Relaxed surfaces of Sr20Ta8O39 (P1)

Miller indices refer to the conventional cell with roughly a = 5.9 Å, b = 6.0 Å, c = 33.5 Å, alpha = 93.5°, beta = 90.0°, gamma = 119.6°. A slab's termination, or an adsorbate's site, needn't be the most stable one. Unless it was free, the lattice is the bulk crystal's, which may come from another functional.

A (001) slab (39 O, 20 Sr and 8 Ta atoms), relaxed in RPBE with the first 59 atoms held:
67
Lattice="6.0211 0 0 -2.9981 5.2327 0 0 0 48.5702" pbc="T T F"
Sr -0.153 2.01 6.57
O 0.379 0.177 8.015
O 1.21 3.374 7.973
O 4.058 2.495 8.067
Sr 2.843 0.277 8.505
Ta 2.849 3.779 9.059
Sr -0.174 2.042 9.982
O 1.651 4.956 10.211
O 2.372 2.215 10.341
O -1.589 4.219 10.404
Sr 2.978 0.393 11.844
O -0.62 1.383 12.456
Sr 2.854 3.942 12.478
O 0.534 3.821 13.456
Ta 0.343 1.894 14.01
O 2.326 1.891 14.011
O -2.473 5.198 14.561
Sr -0.156 5.075 15.541
O -0.615 2.407 15.565
Sr 2.989 3.393 16.174
O 1.425 4.801 17.617
O 2.372 1.577 17.68
O -1.361 4.071 17.806
Sr -0.172 1.745 18.042
Ta 2.866 0.01 18.877
Sr 2.86 3.493 19.707
O 4.091 1.193 20.011
O 1.303 0.429 20.094
O 0.334 3.68 20.05
Sr -0.03 1.832 21.576
Sr 2.812 0.141 22.227
O 2.392 2.749 22.182
O -2.53 5.226 23.191
O -0.731 3.285 23.734
Ta 3.316 3.298 23.745
O 3.465 1.385 24.354
Sr -0.21 1.207 25.296
O 2.356 3.847 25.297
Sr -0.039 4.746 25.961
O 1.104 0.201 27.459
O 4.306 0.814 27.492
O 0.212 2.88 27.455
Sr 2.853 3.047 27.675
Ta -0.133 1.293 28.61
Sr -0.135 4.792 29.688
O 1.485 1.952 29.806
O 4.533 2.394 29.777
O 2.63 4.794 29.784
Ta 2.904 3.043 30.906
O 3.189 1.288 31.998
O -1.702 4.133 31.975
Sr -0.115 1.317 32.075
O 1.272 3.714 32.081
Ta -0.144 4.833 33.199
O 1.529 0.745 34.136
Sr 2.85 3.098 34.138
O 4.348 0.115 34.446
O -0.597 3.313 34.433
Sr -0.057 1.412 35.818
O 2.273 2.353 36.496
Sr -0.169 4.872 36.85
O -2.576 4.816 37.339
O -0.801 2.752 37.863
Ta 3.278 2.866 38.079
O 3.378 1.018 38.731
Sr -0.326 0.739 39.371
O 2.497 3.597 39.611

A (001) slab with C added as an adsorbate (1 C, 39 O, 20 Sr and 8 Ta atoms), relaxed in RPBE with the first 61 atoms held:
68
Lattice="6.0211 0 0 -2.9981 5.2327 0 0 0 48.5702" pbc="T T F"
O 2.787 3.567 6.423
Sr -0.224 0.692 6.766
O 3.538 0.963 7.505
Ta 3.432 2.846 8.018
O -0.669 2.808 8.284
O -2.543 4.787 8.836
Sr -0.189 4.944 9.537
O 2.348 2.335 9.556
Sr -0.057 1.412 10.252
O 4.348 0.115 11.624
O -0.597 3.313 11.637
O 1.529 0.745 11.934
Sr 2.85 3.098 11.932
Ta -0.144 4.833 12.871
Sr -0.115 1.317 13.996
O 1.272 3.714 13.989
O 3.189 1.288 14.072
O -1.702 4.133 14.095
Ta 2.904 3.043 15.164
O 1.485 1.952 16.265
O 4.533 2.394 16.293
O 2.63 4.794 16.286
Sr -0.135 4.792 16.382
Ta -0.133 1.293 17.461
Sr 2.853 3.047 18.395
O 1.104 0.201 18.611
O 4.306 0.814 18.579
O 0.212 2.88 18.615
Sr -0.039 4.746 20.109
Sr -0.21 1.207 20.775
O 2.356 3.847 20.773
O 3.465 1.385 21.716
O -0.731 3.285 22.336
Ta 3.316 3.298 22.325
O -2.53 5.226 22.879
Sr 2.812 0.141 23.843
O 2.392 2.749 23.888
Sr -0.03 1.832 24.494
O 1.303 0.429 25.976
O 0.334 3.68 26.02
O 4.091 1.193 26.059
Sr 2.86 3.493 26.363
Ta 2.866 0.01 27.193
Sr -0.172 1.745 28.028
O -1.361 4.071 28.264
O 2.372 1.577 28.39
O 1.425 4.801 28.454
Sr 2.989 3.393 29.896
O -0.615 2.407 30.506
Sr -0.156 5.075 30.529
O -2.473 5.198 31.509
Ta 0.343 1.894 32.061
O 2.326 1.891 32.06
O 0.534 3.821 32.614
O -0.62 1.383 33.614
Sr 2.854 3.942 33.592
Sr 2.978 0.393 34.226
O 2.372 2.215 35.729
O -1.589 4.219 35.666
O 1.651 4.956 35.859
Sr -0.174 2.042 36.088
Ta 2.976 3.828 36.938
Sr 2.861 0.341 37.682
O 0.402 0.247 37.962
O 4.117 2.534 37.951
O 1.411 3.529 38.35
C 1.015 3.836 39.597
Sr -0.531 1.606 39.773

A (001) slab with C added as an adsorbate (1 C, 39 O, 20 Sr and 8 Ta atoms), relaxed in RPBE with the first 59 atoms held:
68
Lattice="6.0211 0 0 -2.9981 5.2327 0 0 0 48.5702" pbc="T T F"
Sr -0.153 2.01 6.57
O 0.379 0.177 8.015
O 1.21 3.374 7.973
O 4.058 2.495 8.067
Sr 2.843 0.277 8.505
Ta 2.849 3.779 9.059
Sr -0.174 2.042 9.982
O 1.651 4.956 10.211
O 2.372 2.215 10.341
O -1.589 4.219 10.404
Sr 2.978 0.393 11.844
O -0.62 1.383 12.456
Sr 2.854 3.942 12.478
O 0.534 3.821 13.456
Ta 0.343 1.894 14.01
O 2.326 1.891 14.011
O -2.473 5.198 14.561
Sr -0.156 5.075 15.541
O -0.615 2.407 15.565
Sr 2.989 3.393 16.174
O 1.425 4.801 17.617
O 2.372 1.577 17.68
O -1.361 4.071 17.806
Sr -0.172 1.745 18.042
Ta 2.866 0.01 18.877
Sr 2.86 3.493 19.707
O 4.091 1.193 20.011
O 1.303 0.429 20.094
O 0.334 3.68 20.05
Sr -0.03 1.832 21.576
Sr 2.812 0.141 22.227
O 2.392 2.749 22.182
O -2.53 5.226 23.191
O -0.731 3.285 23.734
Ta 3.316 3.298 23.745
O 3.465 1.385 24.354
Sr -0.21 1.207 25.296
O 2.356 3.847 25.297
Sr -0.039 4.746 25.961
O 1.104 0.201 27.459
O 4.306 0.814 27.492
O 0.212 2.88 27.455
Sr 2.853 3.047 27.675
Ta -0.133 1.293 28.61
Sr -0.135 4.792 29.688
O 1.485 1.952 29.806
O 4.533 2.394 29.777
O 2.63 4.794 29.784
Ta 2.904 3.043 30.906
O 3.189 1.288 31.998
O -1.702 4.133 31.975
Sr -0.115 1.317 32.075
O 1.272 3.714 32.081
Ta -0.144 4.833 33.199
O 1.529 0.745 34.136
Sr 2.85 3.098 34.138
O 4.348 0.115 34.446
O -0.597 3.313 34.433
Sr -0.057 1.412 35.818
O 2.405 2.333 36.499
Sr -0.192 5.022 36.771
O -2.778 4.905 37.622
O -0.811 2.828 37.707
Ta 3.34 2.978 38.107
O 3.2 1.065 38.755
Sr -0.579 1.083 39.606
O 2.602 3.591 40.103
C 3.708 2.977 40.343

A (001) slab with C added as an adsorbate (1 C, 39 O, 20 Sr and 8 Ta atoms), relaxed in RPBE with the first 61 atoms held:
68
Lattice="6.0211 0 0 -2.9981 5.2327 0 0 0 48.5702" pbc="T T F"
O 2.787 3.567 6.423
Sr -0.224 0.692 6.766
O 3.538 0.963 7.505
Ta 3.432 2.846 8.018
O -0.669 2.808 8.284
O -2.543 4.787 8.836
Sr -0.189 4.944 9.537
O 2.348 2.335 9.556
Sr -0.057 1.412 10.252
O 4.348 0.115 11.624
O -0.597 3.313 11.637
O 1.529 0.745 11.934
Sr 2.85 3.098 11.932
Ta -0.144 4.833 12.871
Sr -0.115 1.317 13.996
O 1.272 3.714 13.989
O 3.189 1.288 14.072
O -1.702 4.133 14.095
Ta 2.904 3.043 15.164
O 1.485 1.952 16.265
O 4.533 2.394 16.293
O 2.63 4.794 16.286
Sr -0.135 4.792 16.382
Ta -0.133 1.293 17.461
Sr 2.853 3.047 18.395
O 1.104 0.201 18.611
O 4.306 0.814 18.579
O 0.212 2.88 18.615
Sr -0.039 4.746 20.109
Sr -0.21 1.207 20.775
O 2.356 3.847 20.773
O 3.465 1.385 21.716
O -0.731 3.285 22.336
Ta 3.316 3.298 22.325
O -2.53 5.226 22.879
Sr 2.812 0.141 23.843
O 2.392 2.749 23.888
Sr -0.03 1.832 24.494
O 1.303 0.429 25.976
O 0.334 3.68 26.02
O 4.091 1.193 26.059
Sr 2.86 3.493 26.363
Ta 2.866 0.01 27.193
Sr -0.172 1.745 28.028
O -1.361 4.071 28.264
O 2.372 1.577 28.39
O 1.425 4.801 28.454
Sr 2.989 3.393 29.896
O -0.615 2.407 30.506
Sr -0.156 5.075 30.529
O -2.473 5.198 31.509
Ta 0.343 1.894 32.061
O 2.326 1.891 32.06
O 0.534 3.821 32.614
O -0.62 1.383 33.614
Sr 2.854 3.942 33.592
Sr 2.978 0.393 34.226
O 2.372 2.215 35.729
O -1.589 4.219 35.666
O 1.651 4.956 35.859
Sr -0.174 2.042 36.088
Ta 2.929 3.866 37.007
Sr 2.836 0.434 37.491
O 0.576 0.426 37.774
O 4.034 2.565 38.041
O 1.098 3.115 38.314
C 1.614 4.16 38.908
Sr -0.497 1.371 39.553

A (001) slab with C added as an adsorbate (1 C, 39 O, 20 Sr and 8 Ta atoms), relaxed in RPBE with the first 59 atoms held:
68
Lattice="6.0211 0 0 -2.9981 5.2327 0 0 0 48.5702" pbc="T T F"
Sr -0.153 2.01 6.57
O 0.379 0.177 8.015
O 1.21 3.374 7.973
O 4.058 2.495 8.067
Sr 2.843 0.277 8.505
Ta 2.849 3.779 9.059
Sr -0.174 2.042 9.982
O 1.651 4.956 10.211
O 2.372 2.215 10.341
O -1.589 4.219 10.404
Sr 2.978 0.393 11.844
O -0.62 1.383 12.456
Sr 2.854 3.942 12.478
O 0.534 3.821 13.456
Ta 0.343 1.894 14.01
O 2.326 1.891 14.011
O -2.473 5.198 14.561
Sr -0.156 5.075 15.541
O -0.615 2.407 15.565
Sr 2.989 3.393 16.174
O 1.425 4.801 17.617
O 2.372 1.577 17.68
O -1.361 4.071 17.806
Sr -0.172 1.745 18.042
Ta 2.866 0.01 18.877
Sr 2.86 3.493 19.707
O 4.091 1.193 20.011
O 1.303 0.429 20.094
O 0.334 3.68 20.05
Sr -0.03 1.832 21.576
Sr 2.812 0.141 22.227
O 2.392 2.749 22.182
O -2.53 5.226 23.191
O -0.731 3.285 23.734
Ta 3.316 3.298 23.745
O 3.465 1.385 24.354
Sr -0.21 1.207 25.296
O 2.356 3.847 25.297
Sr -0.039 4.746 25.961
O 1.104 0.201 27.459
O 4.306 0.814 27.492
O 0.212 2.88 27.455
Sr 2.853 3.047 27.675
Ta -0.133 1.293 28.61
Sr -0.135 4.792 29.688
O 1.485 1.952 29.806
O 4.533 2.394 29.777
O 2.63 4.794 29.784
Ta 2.904 3.043 30.906
O 3.189 1.288 31.998
O -1.702 4.133 31.975
Sr -0.115 1.317 32.075
O 1.272 3.714 32.081
Ta -0.144 4.833 33.199
O 1.529 0.745 34.136
Sr 2.85 3.098 34.138
O 4.348 0.115 34.446
O -0.597 3.313 34.433
Sr -0.057 1.412 35.818
O 2.321 2.339 36.479
Sr -0.13 4.947 36.805
O -2.638 4.87 37.553
O -0.701 2.859 37.863
Ta 3.362 2.893 37.965
O 3.458 1.14 38.771
Sr -0.158 1.031 39.536
C 2.371 3.519 39.97
O 1.442 2.907 40.509

A (001) slab (39 O, 20 Sr and 8 Ta atoms), relaxed in RPBE with the first 61 atoms held:
67
Lattice="6.0211 0 0 -2.9981 5.2327 0 0 0 48.5702" pbc="T T F"
O 2.787 3.567 6.423
Sr -0.224 0.692 6.766
O 3.538 0.963 7.505
Ta 3.432 2.846 8.018
O -0.669 2.808 8.284
O -2.543 4.787 8.836
Sr -0.189 4.944 9.537
O 2.348 2.335 9.556
Sr -0.057 1.412 10.252
O 4.348 0.115 11.624
O -0.597 3.313 11.637
O 1.529 0.745 11.934
Sr 2.85 3.098 11.932
Ta -0.144 4.833 12.871
Sr -0.115 1.317 13.996
O 1.272 3.714 13.989
O 3.189 1.288 14.072
O -1.702 4.133 14.095
Ta 2.904 3.043 15.164
O 1.485 1.952 16.265
O 4.533 2.394 16.293
O 2.63 4.794 16.286
Sr -0.135 4.792 16.382
Ta -0.133 1.293 17.461
Sr 2.853 3.047 18.395
O 1.104 0.201 18.611
O 4.306 0.814 18.579
O 0.212 2.88 18.615
Sr -0.039 4.746 20.109
Sr -0.21 1.207 20.775
O 2.356 3.847 20.773
O 3.465 1.385 21.716
O -0.731 3.285 22.336
Ta 3.316 3.298 22.325
O -2.53 5.226 22.879
Sr 2.812 0.141 23.843
O 2.392 2.749 23.888
Sr -0.03 1.832 24.494
O 1.303 0.429 25.976
O 0.334 3.68 26.02
O 4.091 1.193 26.059
Sr 2.86 3.493 26.363
Ta 2.866 0.01 27.193
Sr -0.172 1.745 28.028
O -1.361 4.071 28.264
O 2.372 1.577 28.39
O 1.425 4.801 28.454
Sr 2.989 3.393 29.896
O -0.615 2.407 30.506
Sr -0.156 5.075 30.529
O -2.473 5.198 31.509
Ta 0.343 1.894 32.061
O 2.326 1.891 32.06
O 0.534 3.821 32.614
O -0.62 1.383 33.614
Sr 2.854 3.942 33.592
Sr 2.978 0.393 34.226
O 2.372 2.215 35.729
O -1.589 4.219 35.666
O 1.651 4.956 35.859
Sr -0.174 2.042 36.088
Ta 2.848 3.779 37.013
Sr 2.842 0.276 37.563
O 4.058 2.494 38.003
O 0.378 0.178 38.055
O 1.21 3.374 38.096
Sr -0.154 2.01 39.5

A (001) slab with N added as an adsorbate (1 N, 39 O, 20 Sr and 8 Ta atoms), relaxed in RPBE with the first 61 atoms held:
68
Lattice="6.0211 0 0 -2.9981 5.2327 0 0 0 48.5702" pbc="T T F"
O 2.787 3.567 6.423
Sr -0.224 0.692 6.766
O 3.538 0.963 7.505
Ta 3.432 2.846 8.018
O -0.669 2.808 8.284
O -2.543 4.787 8.836
Sr -0.189 4.944 9.537
O 2.348 2.335 9.556
Sr -0.057 1.412 10.252
O 4.348 0.115 11.624
O -0.597 3.313 11.637
O 1.529 0.745 11.934
Sr 2.85 3.098 11.932
Ta -0.144 4.833 12.871
Sr -0.115 1.317 13.996
O 1.272 3.714 13.989
O 3.189 1.288 14.072
O -1.702 4.133 14.095
Ta 2.904 3.043 15.164
O 1.485 1.952 16.265
O 4.533 2.394 16.293
O 2.63 4.794 16.286
Sr -0.135 4.792 16.382
Ta -0.133 1.293 17.461
Sr 2.853 3.047 18.395
O 1.104 0.201 18.611
O 4.306 0.814 18.579
O 0.212 2.88 18.615
Sr -0.039 4.746 20.109
Sr -0.21 1.207 20.775
O 2.356 3.847 20.773
O 3.465 1.385 21.716
O -0.731 3.285 22.336
Ta 3.316 3.298 22.325
O -2.53 5.226 22.879
Sr 2.812 0.141 23.843
O 2.392 2.749 23.888
Sr -0.03 1.832 24.494
O 1.303 0.429 25.976
O 0.334 3.68 26.02
O 4.091 1.193 26.059
Sr 2.86 3.493 26.363
Ta 2.866 0.01 27.193
Sr -0.172 1.745 28.028
O -1.361 4.071 28.264
O 2.372 1.577 28.39
O 1.425 4.801 28.454
Sr 2.989 3.393 29.896
O -0.615 2.407 30.506
Sr -0.156 5.075 30.529
O -2.473 5.198 31.509
Ta 0.343 1.894 32.061
O 2.326 1.891 32.06
O 0.534 3.821 32.614
O -0.62 1.383 33.614
Sr 2.854 3.942 33.592
Sr 2.978 0.393 34.226
O 2.372 2.215 35.729
O -1.589 4.219 35.666
O 1.651 4.956 35.859
Sr -0.174 2.042 36.088
Ta 2.963 3.822 36.951
Sr 2.912 0.279 37.708
O 4.094 2.53 37.948
O 0.397 0.197 37.967
O 1.269 3.381 38.251
Sr -0.295 1.895 39.597
N 0.879 4.063 39.56

A (001) slab with N added as an adsorbate (1 N, 39 O, 20 Sr and 8 Ta atoms), relaxed in RPBE with the first 59 atoms held:
68
Lattice="6.0211 0 0 -2.9981 5.2327 0 0 0 48.5702" pbc="T T F"
Sr -0.153 2.01 6.57
O 0.379 0.177 8.015
O 1.21 3.374 7.973
O 4.058 2.495 8.067
Sr 2.843 0.277 8.505
Ta 2.849 3.779 9.059
Sr -0.174 2.042 9.982
O 1.651 4.956 10.211
O 2.372 2.215 10.341
O -1.589 4.219 10.404
Sr 2.978 0.393 11.844
O -0.62 1.383 12.456
Sr 2.854 3.942 12.478
O 0.534 3.821 13.456
Ta 0.343 1.894 14.01
O 2.326 1.891 14.011
O -2.473 5.198 14.561
Sr -0.156 5.075 15.541
O -0.615 2.407 15.565
Sr 2.989 3.393 16.174
O 1.425 4.801 17.617
O 2.372 1.577 17.68
O -1.361 4.071 17.806
Sr -0.172 1.745 18.042
Ta 2.866 0.01 18.877
Sr 2.86 3.493 19.707
O 4.091 1.193 20.011
O 1.303 0.429 20.094
O 0.334 3.68 20.05
Sr -0.03 1.832 21.576
Sr 2.812 0.141 22.227
O 2.392 2.749 22.182
O -2.53 5.226 23.191
O -0.731 3.285 23.734
Ta 3.316 3.298 23.745
O 3.465 1.385 24.354
Sr -0.21 1.207 25.296
O 2.356 3.847 25.297
Sr -0.039 4.746 25.961
O 1.104 0.201 27.459
O 4.306 0.814 27.492
O 0.212 2.88 27.455
Sr 2.853 3.047 27.675
Ta -0.133 1.293 28.61
Sr -0.135 4.792 29.688
O 1.485 1.952 29.806
O 4.533 2.394 29.777
O 2.63 4.794 29.784
Ta 2.904 3.043 30.906
O 3.189 1.288 31.998
O -1.702 4.133 31.975
Sr -0.115 1.317 32.075
O 1.272 3.714 32.081
Ta -0.144 4.833 33.199
O 1.529 0.745 34.136
Sr 2.85 3.098 34.138
O 4.348 0.115 34.446
O -0.597 3.313 34.433
Sr -0.057 1.412 35.818
O 2.044 2.745 36.487
Sr -0.013 4.727 37.22
O -2.481 4.927 37.509
O -1.068 2.545 37.803
Ta 3.094 3.017 38.11
O 2.724 1.29 38.894
O 1.293 3.704 39.254
Sr 0.335 1.2 39.445
N 2.506 3.999 39.874

A (001) slab (78 O, 40 Sr and 16 Ta atoms), relaxed in r2SCAN with the first 98 atoms held:
134
Lattice="5.9225 0 0 -0.1094 10.2173 0 0 0 48.6259" pbc="T T F"
Sr 0.618 3.056 11.937
Sr 3.524 8.164 11.937
O 4.71 2.606 13.433
O 1.694 7.714 13.433
O 2.017 1.872 13.468
O 0.968 4.967 13.492
O 4.924 6.981 13.468
O 3.874 10.075 13.492
Sr 3.547 4.895 13.828
Sr 0.531 10.003 13.828
Ta 3.58 1.477 14.623
Ta 0.564 6.586 14.623
Sr 0.609 3.207 15.426
Sr 3.516 8.315 15.426
O 3.186 3.087 15.698
O 0.17 8.196 15.698
O 2.421 0.357 15.847
O 5.155 1.106 15.806
O 5.328 5.466 15.847
O 2.139 6.214 15.806
Sr 3.4 4.838 17.32
Sr 0.384 9.947 17.32
Sr 3.453 1.54 17.885
O 1.39 3.285 17.867
Sr 0.437 6.649 17.885
O 4.297 8.394 17.867
O 4.663 3.47 18.893
O 1.647 8.578 18.893
O 5.444 0.998 19.411
Ta 0.495 2.705 19.412
O 2.428 6.107 19.411
Ta 3.402 7.814 19.412
O 2.044 1.581 19.931
O 4.951 6.69 19.931
Sr 3.907 4.662 20.938
Sr 0.891 9.771 20.938
O 0.542 3.773 20.955
O 3.448 8.882 20.955
Sr 3.863 1.19 21.504
Sr 0.847 6.298 21.504
O 5.691 0.799 23.014
O 3.422 3.171 22.976
O 2.675 5.908 23.014
O 0.406 8.28 22.976
O 2.474 0.108 23.127
O 5.381 5.217 23.127
Sr 0.866 3.06 23.395
Sr 3.773 8.169 23.395
Ta 3.793 4.74 24.201
Ta 0.777 9.849 24.201
Sr 3.839 1.342 24.995
Sr 0.823 6.451 24.995
O 2.192 4.268 25.327
O 5.098 9.376 25.327
O 1.281 1.181 25.39
O 4.922 3.595 25.359
O 4.188 6.29 25.39
O 1.906 8.703 25.359
Sr 0.735 2.99 26.882
Sr 3.642 8.099 26.882
O 4.717 1.373 27.425
O 1.701 6.482 27.425
Sr 3.711 4.817 27.479
Sr 0.695 9.926 27.479
O 2.055 1.654 28.455
O 4.961 6.762 28.455
Ta 3.8 0.873 28.981
O 5.749 4.277 28.965
Ta 0.784 5.981 28.981
O 2.733 9.385 28.965
O 2.337 4.911 29.595
O 5.244 10.02 29.595
O 3.821 1.984 30.507
Sr 1.324 2.836 30.522
O 0.805 7.093 30.507
Sr 4.23 7.945 30.522
Sr 4.194 4.459 31.14
Sr 1.178 9.567 31.14
O 0.937 1.313 32.568
O 0.119 3.984 32.568
O 3.844 6.422 32.568
O 3.026 9.092 32.568
Sr 4.236 1.173 32.834
O 2.841 3.432 32.805
Sr 1.22 6.282 32.834
O 5.747 8.541 32.805
Ta 1.237 2.868 33.786
Ta 4.144 7.976 33.786
Sr 4.148 4.565 34.807
Sr 1.132 9.673 34.807
O 2.525 1.768 34.943
O 5.522 2.234 34.883
O 5.432 6.877 34.943
O 2.506 7.343 34.883
O 1.419 4.542 34.961
O 4.326 9.65 34.961
Ta 4.165 1.162 36.024
Ta 1.149 6.27 36.024
Sr 5.736 6.494 7.832
O 4.164 4.783 8.188
Sr 3.089 9.303 8.259
O 1.271 0.455 8.435
Sr 0.055 2.806 8.584
O 1.351 5.288 9.133
O 4.641 0.626 9.22
O 5.098 8.146 9.634
Ta 3.108 4.525 9.743
Ta 0.208 9.823 9.8
O 2.113 2.915 10.021
O 1.79 8.699 10.252
O 4.667 3.518 10.492
O 3.104 5.721 11.225
Sr 3.644 1.458 11.336
Sr 0.726 6.558 11.284
O 0.248 0.503 11.443
O 3.852 2.887 37.037
O 0.864 7.986 37.046
O 2.871 0.101 37.087
O 5.802 0.616 37.066
O 5.768 5.159 37.081
O 2.766 5.69 37.106
Sr 1.172 2.9 37.289
Sr 4.109 7.932 37.465
Ta 4.112 4.545 38.424
Ta 1.123 9.699 38.37
O 2.371 8.603 39.217
O 5.481 9.168 39.216
Sr 4.147 0.928 39.281
O 1.602 1.141 39.29
O 5.289 3.311 39.305
O 2.452 4.155 39.318
O 4.598 6.122 39.254
Sr 1.149 6.453 39.281
Sr 1.152 2.849 40.868

A (012) slab (117 O, 60 Sr and 24 Ta atoms), relaxed in r2SCAN with the first 87 atoms held:
201
Lattice="5.8776 0 0 0.0541 35.5317 0 0 0 29.8479" pbc="T T F"
Sr 2.828 6.146 12.115
O 5.52 6.288 12.069
O 0.618 24.682 12.074
Ta 3.294 15.06 12.223
O 5.249 15.078 12.227
O 2.405 16.71 12.185
O 1.156 31.602 12.166
Sr 2.99 33.284 12.214
O 2.318 13.445 12.266
Sr 2.896 23.775 12.521
Sr 5.835 27.036 12.514
Ta 0.324 0.22 12.815
O 2.279 0.21 12.801
O 5.25 1.847 12.777
Sr 0.041 17.531 12.823
O 3.146 8.935 12.885
Sr 5.79 9.072 12.863
O 4.087 19.211 12.864
O 5.355 34.106 12.862
O 3.559 26.128 12.962
Sr 2.918 2.721 13.37
O 5.37 29.58 13.361
Sr 2.863 29.992 13.374
O 1.123 4.374 13.464
Ta 2.885 20.674 13.548
O 4.432 21.98 13.538
O 1.343 19.413 13.574
Sr 2.817 11.538 13.803
O 5.359 11.851 13.878
O 4.217 4.623 14.011
Ta 5.78 5.83 14.058
O 3.456 15.152 14.198
O 1.685 22.084 14.238
O 1.493 7.134 14.25
Sr 0.058 23.84 14.292
Sr 5.821 32.095 14.414
O 3.327 32.491 14.442
Sr 2.859 17.57 14.608
O 4.47 7.284 14.68
Sr 5.761 14.336 14.662
O 0.518 0.401 14.78
O 2.409 27.937 14.837
Ta 2.862 8.536 14.882
Ta 3.356 26.318 14.925
O 5.321 26.318 14.923
O 2.404 24.701 15.016
O 1.259 9.832 15.084
O 0.549 16.702 15.07
Sr 5.737 2.774 15.161
Sr 2.877 35.061 15.245
O 3.322 20.139 15.407
Sr 5.815 20.542 15.438
O 4.231 9.916 15.524
Sr 0.065 28.795 15.559
O 1.693 30.552 15.62
O 3.429 1.934 15.654
Ta 5.776 11.253 15.734
O 1.398 12.571 15.777
O 0.227 5.31 15.943
Sr 2.827 5.552 16.008
O 4.444 30.655 16.314
Ta 2.898 31.961 16.303
O 1.358 33.224 16.279
O 4.492 12.564 16.428
Sr 2.931 14.358 16.463
Sr 2.864 22.645 16.475
O 5.371 23.059 16.493
Sr 5.777 7.97 16.928
O 2.591 8.112 16.882
O 3.566 26.506 16.888
Ta 0.365 16.884 17.037
O 2.32 16.902 17.041
O 5.354 18.534 16.999
O 4.105 33.426 16.98
Sr 0.062 35.108 17.028
O 5.267 15.269 17.08
Sr 5.845 25.599 17.334
Sr 2.906 28.86 17.327
Ta 3.273 2.044 17.628
O 5.228 2.035 17.614
O 2.321 3.671 17.591
Sr 2.989 19.356 17.636
O 2.372 0.398 17.676
O 0.217 10.76 17.699
Sr 2.862 10.896 17.677
O 1.159 21.035 17.678
O 0.63 27.952 17.776
Sr 2.674 18.44 7.074
O 0.647 17.486 7.584
Sr 2.503 25.463 7.712
O 5.048 34.098 7.799
O 2.259 0.023 8.074
O 0.264 25.121 8.216
Sr 0.044 0.981 8.317
O 0.213 7.752 8.439
Ta 3.291 34.014 8.379
Sr 2.721 7.312 8.457
O 2.397 27.66 8.535
O 2.37 32.415 8.522
O 4.128 17.641 8.724
O 1.591 19.771 8.782
Ta 5.824 18.684 8.927
Sr 5.879 27.993 8.871
O 4.227 2.687 9.004
O 2.535 9.932 9.073
O 1.425 2.811 9.237
Ta 2.901 3.957 9.336
Sr 5.89 10.203 9.26
O 0.341 12.839 9.306
Sr 3.045 21.86 9.335
Sr 5.559 15.477 9.351
O 4.347 5.597 9.621
O 4.709 20.124 9.594
Sr 2.777 30.197 9.618
O 0.315 30.473 9.583
Sr 2.683 12.626 9.734
O 1.405 5.558 9.896
O 2.203 24.312 9.898
Sr 0.106 33.039 10.044
Ta 5.79 6.827 10.052
Ta 0.255 24.548 10.074
O 5.084 23.013 10.22
O 3.7 34.311 10.16
O 3.469 14.803 10.275
Sr 2.798 1.007 10.441
O 5.218 26.199 10.352
O 4.324 8.226 10.474
O 0.435 17.801 10.477
Sr 2.894 18.625 10.694
O 0.49 0.202 10.801
Sr 2.938 26.944 10.79
O 1.393 8.078 10.874
Ta 2.842 9.549 10.935
O 4.507 28.756 10.895
Sr 5.751 3.711 11.104
O 4.177 10.932 11.116
O 3.13 3.796 11.25
O 4.297 31.454 11.384
O 1.406 10.71 11.533
O 1.446 28.815 11.462
Ta 5.777 30.151 11.475
Sr 5.824 12.702 11.649
O 2.443 21.233 11.644
Sr 5.778 21.04 11.677
Sr 5.898 31.616 18.052
Sr 5.828 4.404 18.177
O 2.547 31.438 18.244
O 4.129 6.177 18.268
Ta 5.782 22.484 18.368
O 1.452 23.824 18.389
O 4.296 21.192 18.468
O 2.492 13.322 18.565
O 1.338 6.382 18.654
Sr 5.78 13.375 18.705
Ta 2.868 7.534 18.858
O 4.444 8.87 18.901
O 4.519 23.899 18.952
O 0.516 16.875 19.054
Sr 2.953 25.708 19.066
O 0.272 33.872 19.107
Sr 2.874 33.978 19.062
O 1.56 9.002 19.353
Sr 2.789 16.085 19.401
O 5.237 26.489 19.531
O 3.432 2.323 19.567
O 5.191 29.749 19.633
Ta 5.847 10.259 19.724
O 3.691 18.296 19.682
O 4.304 11.493 19.835
Sr 0.09 19.601 19.816
Ta 0.287 28.146 19.785
O 2.24 28.338 19.948
Sr 2.619 4.505 20.097
O 1.34 11.525 20.2
Sr 2.773 22.444 20.216
O 0.307 22.171 20.265
O 0.247 4.255 20.548
Ta 2.812 13.128 20.468
O 4.263 14.344 20.542
Sr 5.501 1.709 20.593
Sr 5.689 6.897 20.584
Sr 3.139 30.762 20.623
O 3.149 7.083 20.715
O 4.321 35.065 20.815
O 1.471 14.301 20.913
Sr 5.873 24.622 20.965
Ta 5.905 33.812 20.98
O 1.698 32.756 21.118
O 5.521 9.33 21.335
Sr 3.014 9.803 21.35
O 2.329 20.218 21.268
O 2.372 24.983 21.306
Ta 3.248 18.621 21.45
Sr 5.889 16.125 21.5
O 0.279 27.651 21.648
O 4.658 32.53 21.601
O 2.25 17.095 21.757
O 0.899 35.236 21.9
O 4.994 18.547 22.061
Sr 2.485 27.146 22.169
Sr 2.963 34.158 22.55
